Relaxed point defects in ScHf2N3 (P-3m1)

Each is one defect in a periodic cell, named by the atoms that it adds and removes. Nearby atoms may have rearranged, and its site needn't be the most stable one. Unless it was free, the lattice is the bulk crystal's, which may come from another functional.

One interstitial H atom (HHf14N21Sc7), relaxed in r2SCAN with the lattice free:
43
Lattice="0 0 -7.8396 -6.4007 -5.5432 0 -1.6002 8.3148 0" pbc="T T T"
H -6.399 -3.691 -7.2
N -3.213 -1.854 -6.514
N -6.4 -1.71 -6.471
N -4.799 0.928 -6.506
N -1.714 0.86 -6.471
N -6.283 3.633 -6.471
N -3.183 3.693 -6.514
N -1.601 6.489 -6.514
Hf -6.399 -3.691 -5.318
Hf -4.796 -0.912 -5.231
Hf -1.604 -0.93 -5.232
Hf -6.395 1.845 -5.231
Hf -3.207 1.851 -5.231
Hf -4.787 4.623 -5.232
Hf -1.605 4.633 -5.232
N -6.397 -5.514 -3.94
N -4.822 -2.778 -3.94
N -6.4 0.009 -3.922
N -3.203 0.001 -3.922
N -4.794 2.774 -3.922
N -1.578 2.761 -3.94
N -3.199 5.547 -3.916
Hf -6.401 -1.833 -2.622
Hf -3.196 -1.85 -2.606
Hf -4.799 0.928 -2.601
Hf -1.607 0.921 -2.622
Hf -6.389 3.696 -2.622
Hf -3.195 3.705 -2.606
Hf -1.605 6.472 -2.606
N -6.399 -3.691 -1.46
N -4.803 -0.929 -1.33
N -1.594 -0.914 -1.325
N -6.405 1.86 -1.33
N -3.189 1.853 -1.33
N -4.806 4.624 -1.325
N -1.596 4.617 -1.325
Sc -6.399 -5.513 0.001
Sc -4.822 -2.78 0.001
Sc -6.405 0.019 -0.002
Sc -3.209 -0.008 -0.002
Sc -4.783 2.773 -0.002
Sc -1.576 2.763 0.001
Sc -3.199 5.547 -0.007
